Relaxed structures from a DFT study of these cases:
- Al on Ga's site with added F near the interface of amorphous SiO2 on amorphous InGaZnO4 (model 2)
- Al on Ga's site near the interface of amorphous SiO2 on amorphous InGaZnO4 (model 2)

They can include metastable forms and reference structures, such as a clean host or a free molecule. Learned potentials proposed many of the starting structures, and made any amorphous part.

A periodic cell (AlFGa19In20O150Si35Zn20, charge +1), relaxed in r2SCAN:
246
Lattice="11 0 0 0 11 0 0 0 26.7144" pbc="T T T"
In 0.033 9.043 0.022
O 7.037 1.481 0.147
In 8.449 5.825 0.073
O 3.549 9.053 0.148
Zn 9.057 1.176 0.214
O 7.286 3.98 0.522
Zn 10.779 3.535 0.567
O 6.747 6.936 0.73
O 6.826 9.509 0.889
Zn 5.942 0.208 0.971
O 9.782 10.556 0.972
Ga 2.593 10.511 1.092
Zn 2.697 7.557 1.223
O 9.771 7.804 1.24
Zn 2.426 2.539 1.68
O 3.999 6.237 1.666
O 4.276 0.06 1.788
O 9.612 2.437 1.802
O 1.467 9.189 1.826
O 1.087 4.069 1.967
O 1.691 0.843 2.149
O 9.131 5.34 2.079
In 8.523 9.213 2.216
Zn 10.755 6.577 2.316
Zn 10.649 0.722 2.358
In 7.93 3.461 2.554
In 5.768 6.656 2.568
O 1.532 6.835 2.928
O 3.556 3.293 2.983
In 2.868 5.222 3.134
O 6.649 1.997 3.304
O 7.518 7.656 3.433
Ga 4.605 10.278 3.454
O 8.948 10.777 3.518
O 6.803 5.074 3.63
Ga 1.676 8.595 3.627
In 0.049 3.568 3.687
O 3.578 8.771 3.704
Ga 8.54 6.002 3.813
O 6.393 10.19 3.786
Zn 4.884 2.39 4.002
O 0.21 1.609 4.193
Zn 1.979 0.846 4.253
Ga 7.408 0.683 4.383
O 9.191 4.09 4.393
O 4.492 6.24 4.376
O 10.115 6.784 4.383
O 3.901 0.628 4.513
O 0.928 9.997 4.693
Zn 10.156 0.102 5.016
O 1.566 4.594 5.009
Zn 6.968 8.703 5.119
Ga 5.784 5.162 5.329
Ga 3.814 7.691 5.414
O 1.886 7.744 5.506
O 8.731 1.385 5.562
O 4.626 3.628 5.58
Ga 2.808 3.578 6.043
In 0.32 6.256 6.006
O 5.064 9.01 5.987
O 6.729 6.801 6.06
O 6.224 1.011 6.185
O 2.277 1.794 6.234
O 8.271 9.579 6.267
In 9.042 3.284 6.419
O 7.085 4.285 6.428
In 4.401 0.034 6.508
Ga 1.203 9.319 6.452
O 9.608 5.315 7.036
O 4.123 6.609 6.972
O 10.991 10.991 6.966
Zn 7.953 0.437 7.163
Zn 6.154 2.733 7.247
Ga 7.85 5.938 7.256
O 2.695 9.947 7.268
O 10.917 8.341 7.45
Ga 0.91 1.617 7.472
Zn 5.65 7.752 7.499
O 10.83 3.065 7.579
Al 9.166 8.96 7.636
O 2.87 4.005 7.827
O 1.265 6.113 7.938
O 9.934 10.71 7.953
O 8.018 2.214 8.123
Ga 3.076 5.83 8.227
O 8.45 7.488 8.305
O 4.431 0.651 8.578
Zn 10.995 4.682 8.703
Zn 3.327 2.436 8.855
O 5.454 3.115 9.007
O 7.07 5.517 8.954
F 8.069 9.936 8.976
O 1.619 1.333 9.127
O 5.389 8.732 9.056
Ga 0.636 7.635 9.183
In 3.542 9.736 9.174
O 2.48 7.86 9.619
Ga 8.511 2.6 9.847
O 4.11 5.782 9.778
Ga 8.669 6.12 9.796
O 10.532 6.304 9.826
Ga 5.655 4.728 9.86
O 9.891 1.452 10.245
Zn 9.722 10.565 10.226
In 5.285 1.411 10.42
O 9.114 4.274 10.366
Ga 0.63 1.958 10.542
In 6.789 8.852 10.545
O 0.001 9.073 10.455
O 3.636 2.646 10.802
O 0.954 3.777 10.809
O 3.31 10.552 11.047
O 7.261 2.033 11.133
Ga 3.618 7.096 11.121
O 7.999 7.147 11.182
O 5.881 10.633 11.382
Ga 2.663 3.91 11.622
O 8.5 9.783 11.616
O 5.962 4.778 11.677
In 1.456 9.995 11.744
Zn 10.44 4.698 11.843
O 5.293 7.855 11.865
O 0.854 1.027 12.103
O 2.942 5.673 12.205
In 9.64 8.099 12.309
O 2.705 8.246 12.363
In 7.408 0.358 12.619
Zn 6.961 3.403 12.604
O 10.746 6.397 12.658
In 6.737 6.383 12.785
In 4.289 9.709 12.802
Zn 1.417 7.023 13.209
O 2.575 3.404 13.393
O 0.286 9.072 13.391
O 8.062 4.741 13.547
O 6.12 1.97 13.555
O 10.339 3.513 13.6
O 8.16 7.594 13.842
O 2.428 10.51 13.823
O 8.947 0.732 13.851
In 0.919 2.109 13.866
In 3.444 5.071 14.239
O 5.64 10.573 14.155
O 5.265 6.219 14.375
Si 1.134 9.893 14.543
Si 9.175 4.116 14.585
Si 5.575 1.079 14.801
O 0.148 0.108 15.022
O 2.144 6.51 15.076
Si 9.5 0.011 15.155
O 4.092 1.526 15.259
O 8.951 9.514 15.324
Si 8.148 8.129 15.373
O 8.33 3.04 15.453
O 4.01 8.241 15.568
O 1.598 2.522 15.713
O 9.843 5.073 15.734
Si 5.282 7.237 15.675
O 6.574 8.166 15.774
O 1.439 8.944 15.803
O 6.564 1.217 16.086
Si 3.114 2.445 16.144
O 3.859 4.002 16.144
Si 2.515 7.774 16.054
O 9.15 0.785 16.519
Si 7.977 1.888 16.522
O 8.844 7.272 16.528
O 5.081 6.231 16.925
Si 9.388 5.865 17.082
Si 4.641 4.759 17.42
O 2.58 7.514 17.63
O 3.133 1.989 17.675
O 5.912 3.908 17.851
O 8.222 5.093 17.889
O 7.977 2.453 18.029
O 10.552 6.183 18.157
O 0.734 0.802 18.409
Si 7.391 3.865 18.521
O 3.633 4.855 18.651
Si 1.996 1.795 18.799
Si 2.578 7.936 19.197
O 1.374 3.211 19.264
O 9.856 9.796 19.257
O 2.993 9.475 19.453
Si 10.848 0.068 19.567
Si 10.851 6.57 19.713
O 1.121 7.559 19.758
O 2.879 1.104 19.971
O 3.639 7.06 20.024
O 7.369 3.914 20.127
Si 3.792 5.469 20.154
O 9.928 1.155 20.364
O 9.68 7.444 20.433
O 0.123 5.177 20.515
Si 2.556 10.622 20.524
Si 9.283 9.007 20.603
O 0.959 10.517 20.627
Si 1.25 4.014 20.664
O 5.251 5.26 20.739
O 2.651 4.75 21.033
O 7.692 9.071 20.964
Si 6.495 4.474 21.372
Si 9.395 0.606 21.802
O 0.98 2.886 21.791
O 9.819 9.992 21.838
O 7.772 0.563 21.901
O 3.195 10.507 21.977
O 5.887 3.254 22.238
Si 7.239 10.036 22.22
O 7.346 5.493 22.26
O 5.649 9.896 22.319
O 10.048 1.521 22.961
Si 4.402 10.632 23.018
Si 0.47 2.274 23.185
O 4.884 1.123 23.399
O 9.641 5.009 23.39
O 8.834 7.426 23.355
Si 8.279 5.901 23.511
Si 5.332 2.649 23.606
O 7.844 9.752 23.709
O 1.407 1.228 24.023
O 3.984 3.397 24.178
O 0.484 3.488 24.241
O 0.971 6.02 24.267
Si 8.889 8.693 24.362
O 3.889 9.935 24.376
Si 10.802 4.914 24.482
O 6.49 2.844 24.74
O 3.247 7.359 24.804
O 10.329 9.203 24.812
O 7.586 5.659 24.922
Si 2.082 6.386 25.383
O 5.605 8.35 25.44
Si 4.021 8.676 25.364
Si 1.247 1.271 25.646
Si 3.499 3.544 25.708
O 8.19 8.211 25.779
O 2.771 4.971 25.919
O 10.268 4.939 26.037
O 10.832 1.834 26.207
O 2.428 2.364 26.244
O 1.568 10.81 26.261
Si 6.41 2.94 26.359
Si 6.764 8.278 26.528
O 1.329 7.168 26.587
O 4.8 3.203 26.666

A periodic cell (AlFGa19In20O150Si35Zn20, charge +1), relaxed in r2SCAN:
246
Lattice="11 0 0 0 11 0 0 0 26.7144" pbc="T T T"
O 6.985 1.255 0.092
In 0.105 9.028 0.129
O 3.595 9.118 0.161
Zn 8.988 0.977 0.267
O 7.191 3.771 0.428
Zn 10.564 3.455 0.552
O 6.706 6.801 0.66
O 6.977 9.342 1.036
Zn 5.986 10.967 1.015
Ga 2.662 10.613 1.095
Zn 2.786 7.646 1.271
O 9.935 7.717 1.297
O 9.763 10.527 1.379
Zn 2.258 2.807 1.578
O 4.001 6.221 1.646
O 9.458 2.288 1.704
O 4.34 0.051 1.844
O 1.505 9.316 1.797
O 0.814 4.252 1.916
O 8.954 5.176 1.91
Zn 10.99 6.271 1.974
O 1.793 1.018 2.085
Zn 10.846 0.916 2.283
In 8.725 8.976 2.406
In 7.83 3.329 2.493
In 5.769 6.591 2.519
O 3.395 3.442 2.921
O 1.601 6.97 2.889
In 2.904 5.394 3.27
O 6.5 2.021 3.393
O 7.554 7.509 3.427
Ga 4.654 10.307 3.533
O 6.715 5.011 3.587
Ga 1.692 8.737 3.602
O 3.619 8.801 3.626
Ga 8.54 5.803 3.659
In 0.028 3.865 3.84
O 6.528 10.281 3.819
Zn 4.717 2.547 3.905
O 0.191 1.798 4.087
O 10.325 6.127 4.06
Zn 2.014 1.013 4.232
O 8.999 3.865 4.299
O 4.502 6.364 4.395
O 3.972 0.729 4.499
O 9.362 9.539 4.475
O 1.147 10.237 4.582
Ga 6.997 0.864 4.736
Zn 10.244 0.29 4.998
O 1.631 4.715 5.042
Zn 6.798 8.602 4.952
Ga 5.765 5.213 5.302
Ga 3.724 7.823 5.426
O 4.574 3.733 5.542
O 1.794 7.929 5.458
O 8.6 1.222 5.58
O 9.915 8.721 5.609
In 0.257 6.506 5.907
O 4.994 9.155 5.878
O 6.674 6.834 6.041
Ga 2.795 3.702 6.137
O 2.357 1.883 6.251
O 6.127 1.084 6.393
In 9.003 3.279 6.357
O 7.06 4.318 6.392
Ga 1.021 9.575 6.44
F 7.671 9.465 6.498
In 4.191 0.206 6.556
O 10.97 0.131 6.821
O 9.586 5.387 6.839
O 4.059 6.792 6.979
Ga 7.828 5.963 7.226
Zn 6.13 2.869 7.323
O 2.645 9.953 7.274
Ga 0.868 1.593 7.411
O 10.865 3.137 7.38
Zn 5.644 7.893 7.416
Al 9.154 8.893 7.447
Zn 7.953 0.545 7.458
O 10.95 8.568 7.711
O 1.234 6.237 7.795
O 2.872 4.165 7.901
O 8.052 2.39 8.128
O 8.42 7.476 8.226
Ga 3.036 6.041 8.276
Zn 0.026 4.782 8.415
O 4.36 0.702 8.619
O 8.616 10.17 8.6
Zn 3.283 2.551 8.904
O 7.129 5.448 8.931
O 5.444 8.854 8.988
O 1.608 1.455 9.08
O 5.413 3.15 9.051
Ga 0.611 7.676 9.222
In 3.526 9.734 9.156
O 2.5 7.781 9.583
O 10.542 6.231 9.721
O 4.191 5.87 9.758
Ga 8.686 6.079 9.8
Ga 8.549 2.64 9.894
Ga 5.677 4.77 9.874
O 9.93 1.447 10.123
Zn 9.722 10.523 10.114
In 5.253 1.419 10.434
In 6.869 8.902 10.441
Ga 0.634 1.981 10.539
O 9.042 4.292 10.524
O 0.028 9.056 10.562
O 3.627 2.647 10.853
O 0.966 3.77 10.9
O 3.305 10.548 11.027
O 7.266 2.032 11.118
Ga 3.675 7.092 11.141
O 8.036 7.177 11.135
O 5.892 10.641 11.349
O 8.498 9.807 11.561
Ga 2.662 3.907 11.679
O 5.983 4.808 11.686
Zn 10.468 4.714 11.848
O 5.353 7.887 11.817
In 1.47 10.03 11.793
O 0.84 1.046 12.106
O 2.987 5.673 12.213
In 9.672 8.143 12.28
O 2.75 8.252 12.347
In 7.418 0.367 12.593
Zn 6.992 3.426 12.591
O 10.779 6.433 12.599
In 6.776 6.423 12.759
In 4.335 9.708 12.757
Zn 1.435 7.056 13.2
O 0.326 9.048 13.443
O 6.143 1.985 13.544
O 2.594 3.423 13.453
O 10.341 3.516 13.607
O 8.065 4.768 13.571
O 8.962 0.702 13.833
O 8.196 7.628 13.82
O 2.455 10.512 13.822
In 0.923 2.13 13.873
O 5.657 10.583 14.126
In 3.481 5.101 14.247
O 5.294 6.253 14.359
Si 9.178 4.119 14.588
Si 1.171 9.903 14.569
Si 5.593 1.085 14.783
O 0.172 0.118 15.017
Si 9.526 0.007 15.145
O 2.167 6.545 15.054
O 4.116 1.535 15.257
O 8.998 9.508 15.347
O 8.327 3.036 15.44
Si 8.185 8.131 15.362
O 4.048 8.251 15.599
O 1.603 2.489 15.733
O 9.867 5.05 15.746
Si 5.319 7.246 15.676
O 6.613 8.172 15.772
O 1.495 8.984 15.849
O 6.584 1.196 16.07
Si 3.125 2.44 16.143
O 3.855 4.008 16.149
Si 2.547 7.784 16.055
O 9.176 0.789 16.503
Si 7.991 1.876 16.504
O 8.873 7.257 16.511
O 5.12 6.22 16.914
Si 9.398 5.851 17.08
Si 4.658 4.755 17.411
O 2.593 7.452 17.619
O 3.155 1.977 17.677
O 5.919 3.88 17.824
O 8.217 5.088 17.875
O 7.995 2.437 18.012
O 10.549 6.164 18.172
O 0.742 0.796 18.417
Si 7.398 3.846 18.492
O 3.669 4.859 18.657
Si 2.018 1.777 18.8
Si 2.584 7.914 19.17
O 1.411 3.195 19.276
O 9.858 9.776 19.275
O 2.98 9.464 19.376
Si 10.852 0.053 19.567
Si 10.869 6.554 19.718
O 1.13 7.553 19.744
O 2.892 1.072 19.977
O 3.642 7.067 20.03
O 7.369 3.883 20.096
Si 3.823 5.477 20.156
O 9.925 1.135 20.367
O 0.164 5.167 20.521
O 9.712 7.424 20.464
Si 2.56 10.577 20.488
Si 9.311 8.986 20.63
O 0.964 10.493 20.619
Si 1.29 4.006 20.669
O 5.29 5.303 20.736
O 2.696 4.737 21.039
O 7.725 9.023 21.013
Si 6.542 4.507 21.337
Si 9.396 0.592 21.808
O 1.006 2.887 21.804
O 7.776 0.519 21.937
O 9.841 9.984 21.862
O 3.212 10.359 21.924
O 7.473 5.546 22.125
O 5.933 3.324 22.25
Si 7.27 9.986 22.267
O 5.684 9.822 22.364
O 10.032 1.541 22.948
Si 4.401 10.576 22.967
O 4.815 1.116 23.191
Si 0.466 2.264 23.178
O 9.721 5.012 23.352
Si 8.355 5.902 23.426
O 8.96 7.421 23.4
Si 5.307 2.603 23.525
O 7.876 9.706 23.76
O 1.37 1.183 24.009
O 3.968 3.344 24.131
O 0.495 3.454 24.266
O 1.033 5.994 24.334
Si 8.932 8.672 24.43
O 3.912 9.943 24.369
Si 10.842 4.901 24.485
O 6.447 2.645 24.689
O 7.538 5.582 24.756
O 3.313 7.362 24.878
O 10.308 9.29 24.965
Si 2.16 6.36 25.443
Si 4.075 8.71 25.39
O 5.672 8.451 25.508
Si 1.188 1.237 25.629
Si 3.481 3.471 25.66
O 8.235 8.087 25.807
O 2.864 4.938 25.927
O 10.226 4.906 26.009
O 10.743 1.709 26.208
O 2.312 2.398 26.201
Si 6.338 2.695 26.298
O 1.578 10.809 26.274
O 4.739 2.985 26.61
In 8.281 5.585 26.648
Si 6.831 8.207 26.58
O 1.399 7.113 26.663

A periodic cell (AlFGa19In20O150Si35Zn20, charge +1), relaxed in r2SCAN:
246
Lattice="11 0 0 0 11 0 0 0 26.7144" pbc="T T T"
O 6.972 1.266 0.062
In 0.093 9.044 0.126
Zn 8.962 0.989 0.247
O 3.568 9.116 0.163
O 7.167 3.784 0.411
Zn 10.537 3.47 0.531
O 6.698 6.823 0.665
O 6.969 9.364 1.038
Zn 5.982 10.993 1.009
Ga 2.649 10.618 1.086
Zn 2.779 7.646 1.284
O 9.936 7.737 1.307
O 9.744 10.544 1.364
Zn 2.248 2.837 1.55
O 9.429 2.308 1.679
O 4.007 6.229 1.651
O 4.331 0.056 1.822
O 1.484 9.335 1.806
O 0.791 4.274 1.878
O 8.929 5.192 1.895
Zn 0.018 6.292 1.943
O 1.773 1.04 2.043
Zn 10.83 0.955 2.228
In 8.719 8.997 2.405
In 7.803 3.35 2.482
In 5.769 6.629 2.528
O 3.372 3.447 2.907
O 1.616 6.979 2.9
In 2.939 5.406 3.296
O 6.497 2.023 3.373
O 7.551 7.543 3.436
Ga 4.645 10.34 3.523
O 6.712 5.044 3.598
Ga 8.535 5.835 3.638
Ga 1.672 8.761 3.609
O 3.591 8.848 3.639
In 0.023 3.902 3.803
O 6.51 10.307 3.847
Zn 4.712 2.557 3.915
O 0.18 1.832 4.046
O 10.319 6.157 4.041
Zn 1.989 1.038 4.167
O 8.997 3.894 4.271
O 3.9 0.747 4.449
O 4.517 6.438 4.391
O 9.31 9.566 4.504
O 1.087 10.27 4.595
Ga 6.975 0.899 4.777
Zn 10.238 0.318 4.915
O 1.602 4.745 5.039
Zn 6.808 8.647 4.976
Ga 5.756 5.245 5.311
O 4.5 3.843 5.438
Ga 3.711 7.868 5.426
O 1.773 7.968 5.458
O 8.607 1.265 5.578
O 9.908 8.763 5.626
In 0.267 6.508 5.886
O 4.963 9.203 5.906
Ga 2.784 3.741 6.13
O 6.668 6.854 6.061
O 2.349 1.916 6.235
O 5.947 1.254 6.25
In 8.995 3.362 6.316
O 7.03 4.323 6.42
Ga 0.951 9.597 6.438
In 4.136 0.257 6.527
F 7.653 9.431 6.569
O 10.859 0.22 6.839
O 9.567 5.434 6.828
O 4.043 6.832 6.978
O 10.865 3.174 7.342
Ga 7.795 5.965 7.258
O 2.558 10.035 7.278
Ga 0.886 1.641 7.393
Zn 6.25 2.771 7.386
Zn 5.636 7.942 7.409
Zn 8.772 0.635 7.504
Al 9.124 8.845 7.478
O 10.935 8.567 7.716
O 1.236 6.244 7.781
O 2.891 4.179 7.9
O 8.16 2.385 8.125
Ga 3.044 6.059 8.277
O 8.393 7.456 8.289
Zn 0.023 4.797 8.391
O 4.353 0.694 8.611
O 8.716 10.138 8.641
Zn 3.314 2.56 8.893
O 7.155 5.393 8.963
O 5.421 8.819 9.028
O 1.615 1.487 9.061
O 5.459 3.118 9.069
In 3.514 9.737 9.128
Ga 0.614 7.663 9.218
O 2.506 7.767 9.571
O 10.549 6.21 9.716
O 4.207 5.857 9.758
Ga 8.696 6.048 9.833
Ga 8.564 2.633 9.924
Ga 5.682 4.743 9.891
O 9.948 1.419 10.095
Zn 9.748 10.485 10.203
In 5.261 1.384 10.424
Ga 0.649 1.967 10.536
In 6.869 8.867 10.458
O 9.052 4.272 10.576
O 0.046 9.012 10.591
O 3.646 2.639 10.844
O 0.976 3.747 10.929
O 3.312 10.531 11.018
O 7.281 2.004 11.129
Ga 3.695 7.077 11.14
O 8.046 7.149 11.163
O 5.899 10.619 11.36
O 8.496 9.772 11.596
Ga 2.68 3.889 11.683
O 5.98 4.785 11.705
O 5.366 7.864 11.837
In 1.487 10.004 11.801
Zn 10.486 4.683 11.884
O 0.837 1.019 12.1
O 3.001 5.658 12.216
In 9.68 8.109 12.311
O 2.766 8.235 12.346
In 7.415 0.344 12.613
Zn 6.997 3.402 12.598
O 10.797 6.407 12.615
In 6.784 6.395 12.78
In 4.346 9.692 12.754
Zn 1.454 7.037 13.201
O 2.613 3.401 13.456
O 0.338 9.025 13.453
O 6.146 1.966 13.558
O 10.349 3.49 13.628
O 8.071 4.741 13.584
O 8.968 0.689 13.842
O 8.206 7.595 13.844
O 2.46 10.498 13.822
In 0.938 2.107 13.869
O 5.661 10.564 14.135
In 3.492 5.084 14.251
O 5.302 6.236 14.374
Si 9.183 4.096 14.604
Si 1.179 9.887 14.576
Si 5.596 1.064 14.796
O 0.179 0.102 15.021
O 2.179 6.53 15.06
Si 9.533 10.992 15.152
O 4.12 1.512 15.272
O 9.005 9.492 15.349
Si 8.192 8.115 15.38
O 8.331 3.015 15.457
O 4.057 8.237 15.611
O 1.608 2.472 15.732
Si 5.327 7.231 15.689
O 9.867 5.038 15.756
O 6.619 8.159 15.787
O 1.506 8.973 15.857
O 6.589 1.172 16.081
Si 3.128 2.425 16.149
Si 2.555 7.769 16.062
O 3.862 3.991 16.152
O 9.182 0.768 16.514
Si 7.994 1.853 16.517
O 8.879 7.248 16.533
O 5.129 6.203 16.925
Si 9.397 5.835 17.091
Si 4.658 4.74 17.419
O 2.595 7.439 17.626
O 3.149 1.97 17.685
O 5.912 3.859 17.843
O 8.21 5.069 17.873
O 7.992 2.417 18.025
O 10.544 6.142 18.187
O 0.732 0.792 18.417
Si 7.396 3.828 18.5
O 3.655 4.854 18.652
Si 2.007 1.773 18.803
Si 2.577 7.91 19.175
O 1.4 3.193 19.276
O 9.843 9.773 19.276
O 2.976 9.46 19.379
Si 10.84 0.048 19.566
Si 10.863 6.552 19.728
O 1.117 7.56 19.741
O 2.877 1.068 19.983
O 3.624 7.058 20.042
O 7.379 3.873 20.103
Si 3.817 5.469 20.152
O 9.916 1.133 20.363
O 0.17 5.172 20.536
O 9.703 7.422 20.47
Si 2.548 10.571 20.491
Si 9.299 8.984 20.633
O 0.952 10.483 20.616
Si 1.288 4.002 20.671
O 5.295 5.302 20.706
O 2.701 4.718 21.041
O 7.712 9.021 21.016
Si 6.537 4.507 21.328
Si 9.38 0.595 21.803
O 0.995 2.881 21.801
O 7.76 0.521 21.926
O 9.827 9.987 21.862
O 3.197 10.353 21.927
O 7.456 5.552 22.119
O 5.909 3.327 22.233
Si 7.256 9.989 22.265
O 5.67 9.823 22.367
O 10.01 1.547 22.943
Si 4.387 10.578 22.969
O 4.799 1.119 23.186
Si 0.445 2.268 23.174
O 9.707 5.028 23.339
Si 8.339 5.914 23.418
O 8.941 7.434 23.395
Si 5.287 2.61 23.511
O 7.863 9.72 23.761
O 1.349 1.185 24.001
O 3.947 3.351 24.114
O 0.473 3.462 24.257
O 1.021 6.003 24.334
Si 8.919 8.684 24.428
O 3.896 9.949 24.373
Si 10.825 4.912 24.475
O 6.431 2.663 24.669
O 7.519 5.596 24.747
O 3.299 7.366 24.882
O 10.299 9.296 24.959
Si 2.146 6.363 25.447
Si 4.059 8.716 25.394
O 5.658 8.468 25.516
Si 1.173 1.237 25.621
Si 3.464 3.474 25.645
O 8.223 8.102 25.807
O 2.85 4.94 25.922
O 10.203 4.922 25.994
O 10.729 1.711 26.202
O 2.295 2.401 26.183
Si 6.321 2.708 26.278
O 1.562 10.807 26.263
O 4.722 2.985 26.591
In 8.257 5.596 26.639
Si 6.821 8.228 26.583
O 1.386 7.11 26.673

A periodic cell (AlFGa19In20O150Si35Zn20, charge +1), relaxed in HSE06:
246
Lattice="11 0 0 0 11 0 0 0 26.7144" pbc="T T T"
In 8.436 5.749 0.033
O 3.594 9.083 0.112
Zn 9.059 1.126 0.222
O 7.018 1.441 0.163
Zn 10.757 3.533 0.522
O 7.261 3.942 0.514
O 6.767 6.893 0.676
O 6.87 9.443 0.899
Zn 5.964 0.121 0.961
O 9.845 10.516 0.991
Ga 2.632 10.548 1.085
Zn 2.735 7.604 1.208
O 9.853 7.737 1.151
O 9.582 2.454 1.688
Zn 2.378 2.635 1.657
O 4.008 6.263 1.672
O 4.319 0.026 1.82
O 1.528 9.212 1.798
O 1.014 4.146 1.958
O 9.096 5.312 2.043
O 1.745 0.9 2.119
In 8.618 9.105 2.115
Zn 10.811 6.505 2.25
Zn 10.711 0.796 2.295
In 7.935 3.414 2.541
In 5.788 6.621 2.514
O 1.557 6.889 2.937
O 3.481 3.383 2.983
O 8.601 0.383 3.181
In 2.891 5.315 3.184
O 7.51 7.641 3.36
O 6.566 2.161 3.461
Ga 4.608 10.32 3.512
O 6.8 5.095 3.624
Ga 1.707 8.657 3.626
In 0.081 3.64 3.717
O 3.606 8.801 3.741
Ga 8.535 5.97 3.758
O 9.259 10.202 3.783
O 6.38 10.247 3.948
Zn 4.771 2.489 4.03
O 0.196 1.662 4.11
Zn 1.982 0.886 4.275
O 10.128 6.694 4.296
O 9.175 4.013 4.36
O 4.496 6.306 4.39
Ga 7.252 0.83 4.543
O 3.921 0.681 4.557
O 1.065 10.081 4.648
O 1.559 4.651 5.027
Zn 6.814 8.599 4.984
Zn 10.26 0.259 5.144
Ga 5.778 5.199 5.311
Ga 3.762 7.75 5.456
O 1.829 7.833 5.525
O 4.585 3.72 5.621
O 8.672 1.27 5.732
In 0.341 6.327 5.937
O 5.077 9.033 6.018
Ga 2.776 3.658 6.128
O 6.715 6.802 6.082
F 8.5 9.078 6.126
O 6.217 1.034 6.324
O 2.294 1.876 6.253
In 9.038 3.288 6.397
O 7.086 4.294 6.388
Ga 1.139 9.518 6.489
In 4.375 0.066 6.556
O 0.049 0.031 6.918
O 9.598 5.361 6.953
O 4.075 6.678 6.998
Zn 6.125 2.829 7.282
Ga 7.828 5.9 7.277
O 2.744 9.897 7.285
Ga 0.875 1.568 7.448
Zn 7.921 0.594 7.455
O 10.843 3.088 7.489
Zn 5.629 7.761 7.51
O 10.882 8.456 7.563
Al 9.136 8.811 7.71
O 2.832 4.111 7.9
O 1.234 6.194 7.872
O 8.03 2.415 8.186
Ga 3.038 5.952 8.29
O 8.337 7.428 8.374
Zn 10.996 4.741 8.511
O 4.404 0.641 8.62
O 8.479 10.167 8.589
Zn 3.282 2.504 8.905
O 5.386 3.12 9.027
O 7.105 5.385 8.973
O 1.611 1.419 9.122
O 5.419 8.773 9.057
Ga 0.597 7.635 9.201
In 3.538 9.712 9.191
O 2.467 7.787 9.611
O 10.494 6.239 9.75
O 4.153 5.832 9.795
Ga 8.531 2.626 9.931
Ga 5.638 4.717 9.896
Ga 8.64 6.033 9.876
Zn 9.614 10.521 10.139
O 9.905 1.42 10.158
In 5.266 1.406 10.416
O 10.97 9.06 10.485
Ga 0.617 1.943 10.562
O 9.035 4.265 10.582
In 6.768 8.834 10.555
O 3.653 2.643 10.861
O 0.95 3.729 10.94
O 3.244 10.501 11.047
O 7.245 1.995 11.146
Ga 3.616 7.07 11.167
O 7.973 7.126 11.208
O 5.832 10.626 11.379
O 8.431 9.756 11.576
Ga 2.655 3.869 11.699
O 5.969 4.772 11.707
In 1.403 9.988 11.769
Zn 10.455 4.671 11.915
O 5.283 7.855 11.882
O 0.814 1.015 12.132
O 2.957 5.641 12.24
In 9.607 8.106 12.315
O 2.683 8.228 12.368
In 7.352 0.327 12.623
Zn 6.963 3.389 12.624
O 10.736 6.421 12.62
In 6.73 6.369 12.818
In 4.249 9.701 12.789
Zn 1.391 7.029 13.234
O 0.259 9.056 13.413
O 2.575 3.402 13.472
O 6.132 1.946 13.58
O 8.031 4.715 13.634
O 10.311 3.466 13.652
O 2.396 10.489 13.828
O 8.876 0.598 13.883
In 0.914 2.1 13.894
O 8.144 7.598 13.857
O 5.591 10.561 14.139
In 3.438 5.083 14.275
O 5.253 6.227 14.394
Si 9.154 4.069 14.639
Si 1.109 9.882 14.559
Si 5.56 1.053 14.808
O 0.118 0.089 15.035
O 2.134 6.515 15.085
Si 9.477 10.941 15.193
O 4.09 1.528 15.262
Si 8.135 8.086 15.404
O 9.008 9.425 15.416
O 8.326 2.983 15.505
O 3.999 8.237 15.59
O 1.595 2.479 15.742
Si 5.273 7.242 15.694
O 9.857 5.015 15.771
O 6.559 8.178 15.783
O 1.429 8.939 15.818
O 6.542 1.156 16.097
Si 2.506 7.772 16.066
Si 3.115 2.439 16.153
O 3.852 4.002 16.162
O 9.118 0.72 16.547
O 8.755 7.163 16.544
Si 7.948 1.821 16.552
O 5.078 6.229 16.936
Si 9.398 5.809 17.11
Si 4.657 4.752 17.426
O 2.57 7.495 17.635
O 3.16 1.988 17.683
O 5.945 3.912 17.814
O 8.3 4.996 17.957
O 7.929 2.369 18.063
O 10.569 6.207 18.147
O 0.761 0.806 18.406
Si 7.394 3.805 18.536
O 3.681 4.838 18.678
Si 2.021 1.794 18.801
Si 2.592 7.928 19.195
O 9.882 9.801 19.236
O 1.405 3.209 19.267
O 3.007 9.467 19.428
Si 10.874 0.067 19.555
Si 10.867 6.574 19.705
O 1.143 7.551 19.769
O 2.901 1.094 19.967
O 3.661 7.062 20.016
O 7.332 3.868 20.134
Si 3.812 5.474 20.17
O 9.955 1.156 20.345
O 9.701 7.454 20.417
O 0.133 5.174 20.491
Si 2.576 10.61 20.504
Si 9.306 9.015 20.576
O 0.981 10.51 20.61
Si 1.264 4.022 20.656
O 5.256 5.276 20.787
O 7.717 9.081 20.932
O 2.655 4.769 21.034
Si 6.505 4.474 21.381
Si 9.418 0.61 21.778
O 0.992 2.901 21.786
O 9.838 9.999 21.81
O 7.798 0.567 21.873
O 3.222 10.474 21.948
O 7.395 5.494 22.223
Si 7.273 10.04 22.192
O 5.914 3.266 22.262
O 5.686 9.897 22.29
O 10.066 1.522 22.937
Si 4.431 10.622 22.98
Si 0.481 2.28 23.171
O 8.855 7.436 23.336
O 4.89 1.117 23.352
O 9.684 5.037 23.36
Si 8.314 5.909 23.478
Si 5.343 2.631 23.602
O 7.88 9.76 23.679
O 1.423 1.239 24.004
O 4 3.381 24.167
O 0.483 3.486 24.231
O 1.018 6.013 24.252
Si 8.915 8.7 24.341
O 3.929 9.932 24.341
Si 10.832 4.927 24.459
O 6.489 2.79 24.75
O 3.288 7.366 24.771
O 10.349 9.207 24.804
O 7.61 5.648 24.878
Si 4.054 8.684 25.335
Si 2.133 6.392 25.356
O 5.635 8.353 25.42
Si 1.263 1.279 25.626
Si 3.514 3.544 25.689
O 8.21 8.218 25.75
O 2.827 4.986 25.896
O 10.283 4.957 26.004
O 10.842 1.806 26.184
O 2.414 2.4 26.224
O 1.617 10.83 26.242
Si 6.396 2.89 26.363
Si 6.793 8.245 26.498
O 1.392 7.182 26.555
O 4.793 3.173 26.657
In 0.099 9.036 26.704
